Relaxed structures from a DFT study of these cases:
- MoOCl4 adsorbed on a full inhibitor layer of aniline (bound by aniline → C6H6N* + ½ H2; 2.0 per nm²) on bare W(110)
- the reaction MoOCl4 → MoOCl3* + Cl* at a full inhibitor layer of aniline (bound by aniline → C6H6N* + ½ H2; 2.0 per nm²) on bare W(110)
- MoOCl4 adsorbed on a full inhibitor layer of aniline (bound by aniline → C6H6N* + ½ H2; 2.0 per nm²), less one molecule per cell, on bare W(110)
- the reaction MoOCl4 → MoOCl3* + Cl* at a full inhibitor layer of aniline (bound by aniline → C6H6N* + ½ H2; 2.0 per nm²), less one molecule per cell, on bare W(110)

They can include metastable forms and reference structures, such as a clean host or a free molecule. Learned potentials proposed many of the starting structures, and made any amorphous part.

A slab (C18Cl4H18MoN3OW84), relaxed in r2SCAN+rVV10 with the first 42 atoms held:
129
Lattice="12.9382 0 0 -5.9863 11.47 0 0 0 25" pbc="T T F"
W 3.862 0.273 6
W 11.586 0.819 6
W 6.373 1.365 6
W 1.159 1.912 6
W 8.883 2.458 6
W 3.669 3.004 6
W -1.545 3.55 6
W 6.179 4.096 6
W 0.965 4.643 6
W 8.69 5.189 6
W 3.476 5.735 6
W -1.738 6.281 6
W 5.986 6.827 6
W 0.772 7.374 6
W 8.497 7.92 6
W 3.283 8.466 6
W -1.931 9.012 6
W 5.793 9.558 6
W 0.579 10.104 6
W -4.635 10.651 6
W 3.09 11.197 6
W 0 0 8.235
W 7.724 0.546 8.235
W 2.51 1.092 8.235
W 10.235 1.639 8.235
W 5.021 2.185 8.235
W -0.193 2.731 8.235
W 7.531 3.277 8.235
W 2.317 3.823 8.235
W 10.042 4.37 8.235
W 4.828 4.916 8.235
W -0.386 5.462 8.235
W 7.338 6.008 8.235
W 2.124 6.554 8.235
W -3.09 7.101 8.235
W 4.635 7.647 8.235
W -0.579 8.193 8.235
W 7.145 8.739 8.235
W 1.931 9.285 8.235
W -3.283 9.832 8.235
W 4.441 10.378 8.235
W -0.772 10.924 8.235
W 0.937 4.639 10.45
W 8.487 7.936 10.448
W 3.32 8.471 10.448
W 3.853 0.282 10.463
W 11.597 0.814 10.485
W 6.367 1.334 10.45
W 1.171 1.914 10.5
W 8.866 2.463 10.466
W 3.681 3.018 10.492
W -1.572 3.538 10.47
W 6.176 4.083 10.455
W 8.688 5.203 10.453
W 3.466 5.72 10.47
W -1.745 6.274 10.489
W 5.963 6.814 10.472
W 0.765 7.378 10.49
W -1.934 9.012 10.483
W 5.818 9.578 10.495
W 0.589 10.095 10.47
W -4.617 10.665 10.47
W 3.115 11.203 10.482
W 7.474 3.287 12.532
W 5.007 2.188 12.628
W 7.34 5.971 12.632
W 2.085 6.563 12.639
W -3.14 7.113 12.62
W 4.684 7.619 12.578
W 7.186 8.729 12.589
W 2.022 9.313 12.564
W -3.239 9.811 12.646
W -0.772 10.891 12.631
W 7.615 0.557 12.738
W 2.548 1.092 12.655
W 10.173 1.601 12.678
W -0.201 2.751 12.737
W 2.226 3.954 12.728
W 10.02 4.348 12.749
W -0.482 5.393 12.67
W -5.903 11.442 12.735
W 4.927 4.908 12.815
W -0.556 8.069 12.817
W 4.454 10.434 12.829
O 1.175 8.021 13.935
N 3.794 1.88 14.346
N 10.029 2.887 14.411
C -3.101 6.016 14.513
N -0.764 6.534 14.513
C 11.147 2.034 14.596
C 3.785 3.284 14.602
C 2.553 5.408 14.636
H 7.707 5.763 14.604
C 3.908 6.067 14.638
C 8.493 6.59 14.63
C 10.732 0.616 14.746
H 9.946 4.931 14.745
Mo 0.747 9.996 14.666
C 0.546 1.429 14.83
C 2.511 3.947 14.834
C -0.441 2.504 14.878
H 3.925 7.118 14.945
Cl -1.784 10.421 14.917
C 5.811 11.095 14.86
C 0.211 0.053 14.983
H 9.239 2.637 15.002
C 5.027 3.917 14.984
Cl 3.227 9.574 14.959
H 4.156 1.296 15.099
H 1.556 1.676 15.124
C 5.056 5.318 15.088
C -2.012 6.785 15.087
H -0.012 6.821 15.14
H 1.795 5.926 15.224
Cl 7.261 0.874 15.281
H 5.857 3.304 15.319
H 5.585 10.144 15.324
H 9.858 0.474 15.376
H -5.031 10.841 15.373
H -0.291 3.348 15.544
H 5.889 5.835 15.541
H 1.839 3.543 15.583
C 8.269 7.578 15.651
H 7.257 7.932 15.834
C -2.28 7.638 16.145
C -3.614 8.005 16.427
H -1.463 8.101 16.686
Cl 0.703 9.197 16.958
H -3.793 8.71 17.231

A slab (C18Cl4H18MoN3OW84), relaxed in r2SCAN+rVV10 with the first 42 atoms held:
129
Lattice="12.9382 0 0 -5.9863 11.47 0 0 0 25" pbc="T T F"
W 3.862 0.273 6
W 11.586 0.819 6
W 6.373 1.365 6
W 1.159 1.912 6
W 8.883 2.458 6
W 3.669 3.004 6
W -1.545 3.55 6
W 6.179 4.096 6
W 0.965 4.643 6
W 8.69 5.189 6
W 3.476 5.735 6
W -1.738 6.281 6
W 5.986 6.827 6
W 0.772 7.374 6
W 8.497 7.92 6
W 3.283 8.466 6
W -1.931 9.012 6
W 5.793 9.558 6
W 0.579 10.104 6
W -4.635 10.651 6
W 3.09 11.197 6
W 0 0 8.235
W 7.724 0.546 8.235
W 2.51 1.092 8.235
W 10.235 1.639 8.235
W 5.021 2.185 8.235
W -0.193 2.731 8.235
W 7.531 3.277 8.235
W 2.317 3.823 8.235
W 10.042 4.37 8.235
W 4.828 4.916 8.235
W -0.386 5.462 8.235
W 7.338 6.008 8.235
W 2.124 6.554 8.235
W -3.09 7.101 8.235
W 4.635 7.647 8.235
W -0.579 8.193 8.235
W 7.145 8.739 8.235
W 1.931 9.285 8.235
W -3.283 9.832 8.235
W 4.441 10.378 8.235
W -0.772 10.924 8.235
W 8.866 2.467 10.449
W 0.941 4.63 10.435
W 8.678 5.206 10.441
W -1.718 6.272 10.444
W 8.478 7.948 10.43
W 3.855 0.265 10.502
W 11.595 0.821 10.469
W 6.369 1.321 10.469
W 1.178 1.909 10.498
W 3.689 3.012 10.507
W -1.571 3.541 10.466
W 6.168 4.087 10.457
W 3.469 5.725 10.473
W 5.959 6.816 10.481
W 0.774 7.387 10.463
W 3.312 8.483 10.468
W -1.937 9.02 10.516
W 5.799 9.583 10.482
W 0.573 10.089 10.474
W -4.628 10.662 10.475
W 3.11 11.184 10.484
W 7.523 3.35 12.532
W 7.692 0.51 12.64
W -0.44 5.424 12.618
W 7.345 5.976 12.629
W 2.112 6.565 12.564
W -3.118 6.995 12.558
W 4.667 7.614 12.606
W 7.153 8.721 12.579
W 0.054 0.01 12.733
W 2.568 1.062 12.7
W 10.215 1.618 12.671
W 5.031 2.14 12.657
W -0.185 2.747 12.73
W 2.214 3.929 12.704
W 10.06 4.353 12.731
W 1.931 9.277 12.696
W 4.903 4.901 12.829
W -0.544 8.123 12.778
W -3.292 9.844 12.765
W 4.497 10.435 12.775
W -0.76 10.85 12.822
N 3.743 1.928 14.349
N 10.036 2.993 14.406
N -0.62 6.669 14.399
C 8.59 7.052 14.424
Cl 7.116 2.007 14.522
C -4.431 8.545 14.535
C 11.096 2.095 14.642
C 3.707 3.34 14.596
C 2.449 5.438 14.557
C 3.798 6.118 14.575
C -3.059 6.371 14.623
C -1.895 7.239 14.622
C 10.663 0.691 14.778
C 2.409 3.986 14.805
H 7.714 6.475 14.792
Cl 3.387 9.381 14.765
O -0.728 11.142 14.785
C 5.742 11.164 14.846
C 0.496 1.49 14.859
C -0.482 2.552 14.887
H 3.785 7.157 14.904
H 7.552 8.912 14.948
Mo 0.824 10.125 14.88
C 0.149 0.113 14.966
H 9.218 2.78 14.972
C -2.015 8.611 15.038
C -3.262 9.287 14.996
H 4.176 1.337 15.064
C 4.894 4.012 15.069
C 4.917 5.398 15.122
H 9.946 5.404 15.118
H 1.672 5.973 15.104
H 0.057 6.956 15.117
H 1.506 1.724 15.162
H 5.533 10.22 15.331
H 9.764 0.515 15.37
H -5.12 10.916 15.417
H -0.321 3.432 15.499
H 5.699 3.44 15.498
H 1.752 3.606 15.58
H 5.731 5.93 15.594
H -3.373 10.151 15.64
H -1.24 9.03 15.66
Cl 0.996 8.271 16.473
Cl 1.671 11.442 16.738

A slab (C18Cl4H18MoN3OW84, net moment 1.1 μB), relaxed in r2SCAN+rVV10 with the first 42 atoms held:
129
Lattice="12.9382 0 0 -5.9863 11.47 0 0 0 25" pbc="T T F"
W 3.862 0.273 6
W 11.586 0.819 6
W 6.373 1.365 6
W 1.159 1.912 6
W 8.883 2.458 6
W 3.669 3.004 6
W -1.545 3.55 6
W 6.179 4.096 6
W 0.965 4.643 6
W 8.69 5.189 6
W 3.476 5.735 6
W -1.738 6.281 6
W 5.986 6.827 6
W 0.772 7.374 6
W 8.497 7.92 6
W 3.283 8.466 6
W -1.931 9.012 6
W 5.793 9.558 6
W 0.579 10.104 6
W -4.635 10.651 6
W 3.09 11.197 6
W 0 0 8.235
W 7.724 0.546 8.235
W 2.51 1.092 8.235
W 10.235 1.639 8.235
W 5.021 2.185 8.235
W -0.193 2.731 8.235
W 7.531 3.277 8.235
W 2.317 3.823 8.235
W 10.042 4.37 8.235
W 4.828 4.916 8.235
W -0.386 5.462 8.235
W 7.338 6.008 8.235
W 2.124 6.554 8.235
W -3.09 7.101 8.235
W 4.635 7.647 8.235
W -0.579 8.193 8.235
W 7.145 8.739 8.235
W 1.931 9.285 8.235
W -3.283 9.832 8.235
W 4.441 10.378 8.235
W -0.772 10.924 8.235
W 8.866 2.467 10.447
W 0.942 4.63 10.435
W 8.677 5.205 10.443
W -1.718 6.272 10.444
W 8.478 7.949 10.431
W 3.854 0.263 10.503
W 11.596 0.82 10.471
W 6.371 1.319 10.471
W 1.179 1.91 10.498
W 3.689 3.01 10.507
W -1.571 3.541 10.464
W 6.169 4.087 10.456
W 3.47 5.726 10.471
W 5.959 6.816 10.48
W 0.775 7.389 10.464
W 3.312 8.484 10.467
W -1.935 9.019 10.52
W 5.798 9.583 10.483
W 0.573 10.086 10.474
W -4.628 10.663 10.475
W 3.109 11.185 10.486
W 7.521 3.341 12.534
W 7.678 0.506 12.62
W -0.44 5.427 12.613
W 7.346 5.971 12.629
W 2.116 6.57 12.561
W -3.118 6.995 12.558
W 4.671 7.614 12.605
W 7.149 8.719 12.576
W 0.054 0.009 12.731
W 2.565 1.061 12.703
W 10.219 1.619 12.669
W 5.024 2.144 12.654
W -0.184 2.748 12.73
W 2.215 3.933 12.706
W 10.063 4.352 12.727
W 1.948 9.267 12.706
W 4.907 4.9 12.829
W -0.533 8.138 12.775
W -3.287 9.848 12.771
W 4.488 10.435 12.786
W -0.764 10.858 12.83
N 3.745 1.928 14.35
N 10.045 2.998 14.402
N -0.623 6.675 14.389
C 8.586 7.047 14.425
Cl 7.161 1.994 14.546
C -4.441 8.538 14.541
C 11.105 2.098 14.635
C 3.71 3.34 14.597
C 2.462 5.443 14.556
C 3.813 6.119 14.576
C -3.061 6.371 14.626
C -1.9 7.238 14.62
C 10.667 0.695 14.776
C 2.416 3.991 14.807
H 7.711 6.466 14.787
Cl 3.371 9.407 14.805
O -0.711 11.148 14.801
C 5.744 11.166 14.845
C 0.502 1.489 14.857
C -0.473 2.554 14.886
H 3.806 7.163 14.896
H 7.536 8.902 14.943
Mo 0.828 10.114 14.943
C 0.152 0.112 14.964
H 9.228 2.785 14.97
C -2.022 8.62 15.001
C -3.276 9.286 14.992
H 4.184 1.337 15.063
C 4.904 4.008 15.061
C 4.931 5.394 15.12
H 9.946 5.4 15.111
H 1.686 5.981 15.101
H 0.053 6.946 15.112
H 1.513 1.722 15.16
H 5.534 10.224 15.332
H 9.773 0.527 15.376
H -5.119 10.914 15.416
H -0.312 3.432 15.501
H 5.71 3.431 15.481
H 1.758 3.614 15.583
H 5.75 5.922 15.588
H -1.242 9.056 15.604
H -3.379 10.153 15.631
Cl 0.965 8.245 16.491
Cl 1.65 11.423 16.804

A slab (C18Cl4H18MoN3OW84), relaxed in r2SCAN+rVV10 with the first 42 atoms held:
129
Lattice="12.9382 0 0 -5.9863 11.47 0 0 0 25" pbc="T T F"
W 3.862 0.273 6
W 11.586 0.819 6
W 6.373 1.365 6
W 1.159 1.912 6
W 8.883 2.458 6
W 3.669 3.004 6
W -1.545 3.55 6
W 6.179 4.096 6
W 0.965 4.643 6
W 8.69 5.189 6
W 3.476 5.735 6
W -1.738 6.281 6
W 5.986 6.827 6
W 0.772 7.374 6
W 8.497 7.92 6
W 3.283 8.466 6
W -1.931 9.012 6
W 5.793 9.558 6
W 0.579 10.104 6
W -4.635 10.651 6
W 3.09 11.197 6
W 0 0 8.235
W 7.724 0.546 8.235
W 2.51 1.092 8.235
W 10.235 1.639 8.235
W 5.021 2.185 8.235
W -0.193 2.731 8.235
W 7.531 3.277 8.235
W 2.317 3.823 8.235
W 10.042 4.37 8.235
W 4.828 4.916 8.235
W -0.386 5.462 8.235
W 7.338 6.008 8.235
W 2.124 6.554 8.235
W -3.09 7.101 8.235
W 4.635 7.647 8.235
W -0.579 8.193 8.235
W 7.145 8.739 8.235
W 1.931 9.285 8.235
W -3.283 9.832 8.235
W 4.441 10.378 8.235
W -0.772 10.924 8.235
W 0.95 4.637 10.443
W 8.688 5.202 10.446
W 8.48 7.941 10.436
W 3.843 0.271 10.462
W 11.598 0.827 10.462
W 6.359 1.339 10.452
W 1.174 1.92 10.481
W 8.853 2.456 10.46
W 3.684 3.015 10.499
W -1.58 3.536 10.467
W 6.179 4.082 10.455
W 3.471 5.737 10.496
W -1.722 6.272 10.456
W 5.967 6.812 10.476
W 0.777 7.386 10.481
W 3.309 8.481 10.491
W -1.937 8.995 10.497
W 5.798 9.574 10.486
W 0.586 10.088 10.492
W -4.623 10.659 10.453
W 3.103 11.212 10.483
W 7.485 3.279 12.526
W -0.46 5.365 12.624
W 7.342 5.968 12.63
W 2.039 6.578 12.63
W -3.124 6.991 12.59
W 7.169 8.723 12.575
W -0.795 10.905 12.628
W 0.09 0.001 12.684
W 2.537 1.036 12.668
W 10.188 1.616 12.662
W 4.979 2.195 12.668
W -0.174 2.751 12.719
W 2.266 3.95 12.709
W 10.033 4.335 12.735
W 4.66 7.639 12.681
W 2.043 9.377 12.668
W -3.26 9.828 12.71
W 4.506 10.472 12.748
W 7.627 0.539 12.762
W 4.964 4.953 12.812
W -0.613 8.077 12.911
O 1.155 8.126 13.946
N 3.696 1.702 14.347
N 10.035 2.928 14.41
N -0.659 6.474 14.444
C 8.621 7.079 14.484
C 11.146 2.057 14.586
C 3.754 3.082 14.636
C 2.71 5.311 14.642
C -4.28 8.564 14.562
Cl 3.727 9.111 14.647
C 10.781 0.615 14.713
C -3.072 6.351 14.679
C -1.871 7.151 14.656
C 2.551 3.866 14.827
C 4.079 5.884 14.757
H 7.702 6.585 14.843
Mo 0.231 9.941 14.779
C 5.899 11.137 14.815
C 0.277 0.144 14.945
C 0.553 1.533 14.874
C -0.458 2.554 14.886
C 5.067 3.635 14.879
H 7.715 9.009 14.921
C -3.071 9.286 14.915
H 9.24 2.673 14.991
H 4.122 1.077 15.054
C 5.195 5.037 15.067
H 9.894 5.358 15.124
H 0.057 6.759 15.114
C -1.796 8.557 15.098
Cl 7.677 0.544 15.2
H 1.549 1.792 15.189
H 5.863 2.968 15.2
H 1.948 5.896 15.162
H 4.142 6.878 15.177
H 9.922 0.405 15.342
H 5.707 10.184 15.286
H -4.95 10.975 15.367
H -0.336 3.444 15.494
H 1.798 3.529 15.527
H -3.17 10.189 15.508
H 6.07 5.444 15.551
H -1.349 8.642 16.098
Cl -1.039 11.281 16.371
Cl 1.019 8.696 16.811

A slab (C18Cl4H18MoN3OW84, net moment 1.1 μB), relaxed in r2SCAN+rVV10 with the first 42 atoms held:
129
Lattice="12.9382 0 0 -5.9863 11.47 0 0 0 25" pbc="T T F"
W 3.862 0.273 6
W 11.586 0.819 6
W 6.373 1.365 6
W 1.159 1.912 6
W 8.883 2.458 6
W 3.669 3.004 6
W -1.545 3.55 6
W 6.179 4.096 6
W 0.965 4.643 6
W 8.69 5.189 6
W 3.476 5.735 6
W -1.738 6.281 6
W 5.986 6.827 6
W 0.772 7.374 6
W 8.497 7.92 6
W 3.283 8.466 6
W -1.931 9.012 6
W 5.793 9.558 6
W 0.579 10.104 6
W -4.635 10.651 6
W 3.09 11.197 6
W 0 0 8.235
W 7.724 0.546 8.235
W 2.51 1.092 8.235
W 10.235 1.639 8.235
W 5.021 2.185 8.235
W -0.193 2.731 8.235
W 7.531 3.277 8.235
W 2.317 3.823 8.235
W 10.042 4.37 8.235
W 4.828 4.916 8.235
W -0.386 5.462 8.235
W 7.338 6.008 8.235
W 2.124 6.554 8.235
W -3.09 7.101 8.235
W 4.635 7.647 8.235
W -0.579 8.193 8.235
W 7.145 8.739 8.235
W 1.931 9.285 8.235
W -3.283 9.832 8.235
W 4.441 10.378 8.235
W -0.772 10.924 8.235
W 0.949 4.635 10.444
W 8.48 7.942 10.436
W 3.846 0.268 10.465
W 11.596 0.828 10.463
W 6.362 1.34 10.451
W 1.175 1.917 10.483
W 8.853 2.455 10.461
W 3.686 3.014 10.499
W -1.581 3.538 10.469
W 6.18 4.083 10.455
W 8.687 5.204 10.45
W 3.472 5.737 10.495
W -1.728 6.269 10.453
W 5.967 6.816 10.481
W 0.776 7.383 10.479
W 3.307 8.483 10.495
W -1.944 8.996 10.479
W 5.798 9.578 10.487
W 0.585 10.091 10.485
W -4.627 10.66 10.455
W 3.101 11.214 10.482
W 7.485 3.281 12.526
W -0.457 5.366 12.632
W 7.346 5.972 12.632
W 2.051 6.565 12.636
W -3.11 7.015 12.599
W 7.175 8.729 12.578
W -0.791 10.877 12.625
W 0.093 0.006 12.697
W 2.548 1.03 12.67
W 10.183 1.618 12.663
W 4.989 2.185 12.662
W -0.178 2.751 12.72
W 2.263 3.951 12.71
W 10.034 4.345 12.735
W 4.654 7.634 12.687
W 2.052 9.374 12.668
W -3.249 9.832 12.718
W 4.515 10.475 12.748
W 7.623 0.531 12.77
W 4.968 4.948 12.812
W -0.575 8.07 12.8
O 1.135 8.134 13.917
N 3.713 1.714 14.347
N 10.025 2.937 14.408
N -0.662 6.514 14.416
C 8.634 7.074 14.496
C 11.133 2.064 14.591
C 3.761 3.098 14.63
C 2.692 5.318 14.641
C -4.277 8.558 14.556
Cl 3.668 9.156 14.642
C 10.757 0.627 14.722
C 4.061 5.903 14.736
C -3.05 6.365 14.686
C -1.865 7.194 14.653
C 2.548 3.869 14.825
C 5.867 11.142 14.827
C 0.54 1.523 14.861
C -0.466 2.555 14.882
C 5.065 3.662 14.892
H 7.718 6.573 14.852
H 7.691 8.997 14.86
C -3.091 9.298 14.948
Mo 0.065 9.855 14.889
C 0.249 0.136 14.952
H 9.228 2.683 14.987
H 4.122 1.094 15.065
C 5.181 5.064 15.069
H 9.931 5.366 15.117
H 0.069 6.805 15.066
Cl 7.612 0.556 15.208
H 1.54 1.776 15.171
H 5.865 3.001 15.214
H 1.932 5.891 15.177
H 4.119 6.901 15.151
H 9.887 0.424 15.338
C -1.823 8.563 15.263
H 5.67 10.191 15.3
H -4.986 10.963 15.383
H -0.335 3.435 15.502
H 1.806 3.523 15.533
H -3.238 10.205 15.523
H 6.05 5.484 15.553
H -1.65 8.493 16.347
Cl -1.13 11.242 16.448
Cl 1.075 8.672 16.803

A slab (C12Cl4H12MoN2OW84), relaxed in r2SCAN+rVV10 with the first 42 atoms held:
116
Lattice="12.9382 0 0 -5.9863 11.47 0 0 0 25" pbc="T T F"
W 3.862 0.273 6
W 11.586 0.819 6
W 6.373 1.365 6
W 1.159 1.912 6
W 8.883 2.458 6
W 3.669 3.004 6
W -1.545 3.55 6
W 6.179 4.096 6
W 0.965 4.643 6
W 8.69 5.189 6
W 3.476 5.735 6
W -1.738 6.281 6
W 5.986 6.827 6
W 0.772 7.374 6
W 8.497 7.92 6
W 3.283 8.466 6
W -1.931 9.012 6
W 5.793 9.558 6
W 0.579 10.104 6
W -4.635 10.651 6
W 3.09 11.197 6
W 0 0 8.235
W 7.724 0.546 8.235
W 2.51 1.092 8.235
W 10.235 1.639 8.235
W 5.021 2.185 8.235
W -0.193 2.731 8.235
W 7.531 3.277 8.235
W 2.317 3.823 8.235
W 10.042 4.37 8.235
W 4.828 4.916 8.235
W -0.386 5.462 8.235
W 7.338 6.008 8.235
W 2.124 6.554 8.235
W -3.09 7.101 8.235
W 4.635 7.647 8.235
W -0.579 8.193 8.235
W 7.145 8.739 8.235
W 1.931 9.285 8.235
W -3.283 9.832 8.235
W 4.441 10.378 8.235
W -0.772 10.924 8.235
W 6.388 1.346 10.421
W 8.871 2.471 10.448
W 3.467 5.728 10.45
W 3.85 0.283 10.505
W 11.584 0.833 10.476
W 1.165 1.907 10.496
W 3.683 2.997 10.488
W -1.571 3.552 10.469
W 6.184 4.08 10.454
W 0.94 4.644 10.456
W 8.697 5.207 10.469
W -1.73 6.3 10.486
W 5.976 6.815 10.48
W 0.776 7.377 10.464
W 8.498 7.924 10.485
W 3.293 8.451 10.469
W -1.918 9.018 10.465
W 5.788 9.566 10.476
W 0.608 10.072 10.451
W -4.65 10.685 10.482
W 3.099 11.206 10.48
W 7.491 3.258 12.548
W -0.403 5.432 12.599
W 7.344 5.943 12.627
W 4.664 7.609 12.642
W 7.15 8.682 12.647
W 1.959 9.275 12.638
W -3.344 9.841 12.633
W 4.492 10.342 12.647
W -0.688 10.91 12.608
W 7.742 0.555 12.674
W 10.162 1.663 12.697
W 5.069 2.17 12.669
W -0.21 2.71 12.736
W 2.231 3.85 12.668
W 10.1 4.417 12.687
W 4.819 4.928 12.72
W 2.121 6.582 12.661
W -3.086 7.139 12.705
W -0.598 8.191 12.74
W 6.903 11.466 12.721
W 2.661 1.088 12.841
O -3.384 11.089 14.3
N 3.988 2.294 14.433
N 10.019 3.172 14.427
C 3.677 3.706 14.576
Cl 8.026 7.21 14.643
Mo -1.781 9.96 14.626
C 10.988 2.19 14.715
C 4.159 6.131 14.721
C 5.415 11.201 14.738
C 10.46 0.847 14.815
C 2.257 3.965 14.809
C 1.805 5.347 14.768
C 2.722 6.448 14.84
Cl 1.814 10.563 14.761
C 0.33 1.338 14.86
C -0.539 2.517 14.88
H 9.156 2.998 14.938
C 4.651 4.757 14.874
C 6.815 11.46 14.951
H 0.798 5.521 15.15
H 4.833 6.901 15.116
H 5.067 10.223 15.085
H 1.351 1.475 15.196
H 4.193 1.76 15.286
Cl -0.541 8.002 15.29
H 9.532 0.701 15.353
H 5.563 4.542 15.415
H 2.432 7.319 15.417
H -5.467 10.708 15.366
H -0.291 3.346 15.537
H 1.743 3.27 15.458
Cl -1.304 11.312 16.525

A slab (C12Cl4H12MoN2OW84), relaxed in r2SCAN+rVV10 with the first 42 atoms held:
116
Lattice="12.9382 0 0 -5.9863 11.47 0 0 0 25" pbc="T T F"
W 3.862 0.273 6
W 11.586 0.819 6
W 6.373 1.365 6
W 1.159 1.912 6
W 8.883 2.458 6
W 3.669 3.004 6
W -1.545 3.55 6
W 6.179 4.096 6
W 0.965 4.643 6
W 8.69 5.189 6
W 3.476 5.735 6
W -1.738 6.281 6
W 5.986 6.827 6
W 0.772 7.374 6
W 8.497 7.92 6
W 3.283 8.466 6
W -1.931 9.012 6
W 5.793 9.558 6
W 0.579 10.104 6
W -4.635 10.651 6
W 3.09 11.197 6
W 0 0 8.235
W 7.724 0.546 8.235
W 2.51 1.092 8.235
W 10.235 1.639 8.235
W 5.021 2.185 8.235
W -0.193 2.731 8.235
W 7.531 3.277 8.235
W 2.317 3.823 8.235
W 10.042 4.37 8.235
W 4.828 4.916 8.235
W -0.386 5.462 8.235
W 7.338 6.008 8.235
W 2.124 6.554 8.235
W -3.09 7.101 8.235
W 4.635 7.647 8.235
W -0.579 8.193 8.235
W 7.145 8.739 8.235
W 1.931 9.285 8.235
W -3.283 9.832 8.235
W 4.441 10.378 8.235
W -0.772 10.924 8.235
W 6.189 4.079 10.45
W 0.935 4.641 10.445
W 3.846 0.293 10.465
W 11.588 0.813 10.485
W 6.36 1.323 10.457
W 1.162 1.916 10.497
W 8.862 2.455 10.46
W 3.674 3.017 10.492
W -1.579 3.539 10.47
W 8.695 5.198 10.463
W 3.466 5.732 10.464
W -1.743 6.284 10.471
W 5.977 6.812 10.485
W 0.785 7.406 10.455
W 8.502 7.914 10.467
W 3.321 8.477 10.482
W -1.926 9.031 10.473
W 5.806 9.571 10.489
W 0.583 10.097 10.464
W -4.626 10.662 10.469
W 3.099 11.181 10.515
W 7.497 3.273 12.517
W 4.982 2.195 12.639
W -0.432 5.433 12.568
W 7.397 6.006 12.637
W 2.106 6.564 12.583
W -3.081 7.086 12.627
W 4.697 7.61 12.616
W 7.165 8.682 12.603
W -3.293 9.821 12.586
W 7.618 0.533 12.7
W 2.536 1.086 12.7
W 10.194 1.616 12.67
W -0.187 2.746 12.734
W 2.238 3.931 12.706
W 10.083 4.373 12.733
W -0.543 8.181 12.717
W 1.955 9.259 12.709
W -0.836 10.893 12.708
W -5.913 11.443 12.727
W 4.969 4.892 12.761
W 4.453 10.434 12.84
N 3.768 1.836 14.374
N 10.066 2.989 14.4
C 11.145 2.077 14.589
C 3.826 3.231 14.646
C 2.713 5.432 14.561
C 4.096 6.033 14.561
C 10.722 0.652 14.745
O -1.007 10.923 14.698
C 2.593 3.98 14.814
C 5.798 11.123 14.844
C 0.539 1.454 14.896
C -0.437 2.523 14.891
C 5.113 3.822 14.919
H 4.162 7.082 14.887
Cl 3.217 9.426 14.896
Mo 0.559 9.982 14.907
C 0.204 0.077 14.989
H 4.218 1.2 15.039
H 9.276 2.792 15.008
C 5.235 5.233 14.981
H 1.946 6.024 15.079
Cl -0.619 7.885 15.148
Cl 7.506 0.809 15.166
H 1.546 1.7 15.204
H 5.932 3.182 15.233
H 5.57 10.177 15.318
H 9.857 0.496 15.383
H 6.114 5.705 15.402
H -5.049 10.861 15.389
H -0.288 3.392 15.521
H 1.872 3.633 15.546
Cl 0.897 9.737 17.261

A slab (C12Cl4H12MoN2OW84), relaxed in r2SCAN+rVV10 with the first 42 atoms held:
116
Lattice="12.9382 0 0 -5.9863 11.47 0 0 0 25" pbc="T T F"
W 3.862 0.273 6
W 11.586 0.819 6
W 6.373 1.365 6
W 1.159 1.912 6
W 8.883 2.458 6
W 3.669 3.004 6
W -1.545 3.55 6
W 6.179 4.096 6
W 0.965 4.643 6
W 8.69 5.189 6
W 3.476 5.735 6
W -1.738 6.281 6
W 5.986 6.827 6
W 0.772 7.374 6
W 8.497 7.92 6
W 3.283 8.466 6
W -1.931 9.012 6
W 5.793 9.558 6
W 0.579 10.104 6
W -4.635 10.651 6
W 3.09 11.197 6
W 0 0 8.235
W 7.724 0.546 8.235
W 2.51 1.092 8.235
W 10.235 1.639 8.235
W 5.021 2.185 8.235
W -0.193 2.731 8.235
W 7.531 3.277 8.235
W 2.317 3.823 8.235
W 10.042 4.37 8.235
W 4.828 4.916 8.235
W -0.386 5.462 8.235
W 7.338 6.008 8.235
W 2.124 6.554 8.235
W -3.09 7.101 8.235
W 4.635 7.647 8.235
W -0.579 8.193 8.235
W 7.145 8.739 8.235
W 1.931 9.285 8.235
W -3.283 9.832 8.235
W 4.441 10.378 8.235
W -0.772 10.924 8.235
W 6.368 1.338 10.439
W 0.932 4.637 10.447
W 3.821 0.289 10.453
W 11.581 0.815 10.478
W 1.151 1.915 10.492
W 8.858 2.458 10.46
W 3.676 3.021 10.488
W -1.579 3.533 10.466
W 6.186 4.082 10.451
W 8.697 5.201 10.466
W 3.467 5.735 10.469
W -1.745 6.277 10.468
W 5.978 6.817 10.485
W 0.792 7.403 10.461
W 8.51 7.931 10.486
W 3.308 8.478 10.488
W -1.931 9.028 10.492
W 5.801 9.567 10.496
W 0.596 10.093 10.456
W -4.632 10.66 10.467
W 3.085 11.179 10.503
W 7.489 3.265 12.508
W 2.509 1.128 12.649
W -0.433 5.412 12.568
W 7.39 6.006 12.648
W 2.121 6.562 12.59
W -3.084 7.069 12.638
W 4.69 7.621 12.646
W 7.183 8.679 12.614
W -0.779 10.948 12.571
W 7.63 0.509 12.727
W 10.174 1.624 12.656
W 4.971 2.19 12.654
W -0.199 2.726 12.748
W 2.236 3.914 12.705
W 10.084 4.372 12.735
W 4.97 4.901 12.749
W -0.502 8.126 12.682
W -3.255 9.821 12.741
W 4.502 10.387 12.734
W -5.907 11.434 12.73
W 1.986 9.27 12.784
O -1.962 10.325 14.153
N 3.75 1.78 14.39
N 10.019 2.991 14.407
C 11.053 2.04 14.627
C 2.722 5.397 14.56
C 4.102 6.005 14.561
C 10.588 0.638 14.726
C 3.818 3.18 14.654
C 2.595 3.944 14.816
Mo 0.067 10.085 14.794
C 5.625 11.064 14.752
C 0.43 1.336 14.93
C -0.508 2.442 14.901
C 5.112 3.777 14.891
H 4.164 7.061 14.887
H 9.198 2.801 14.975
C 5.241 5.195 14.961
C -5.939 11.437 14.982
H 4.133 1.161 15.108
H 1.949 5.992 15.066
Cl -0.805 7.814 15.092
Cl 7.299 0.777 15.162
H 5.929 3.139 15.212
H 5.339 10.09 15.156
H 9.691 0.462 15.311
H 1.437 1.552 15.264
Cl 2.277 9.139 15.262
H 6.121 5.654 15.397
H -5.244 10.722 15.403
H -0.334 3.301 15.54
H 1.861 3.592 15.533
Cl -0.8 10.6 16.973
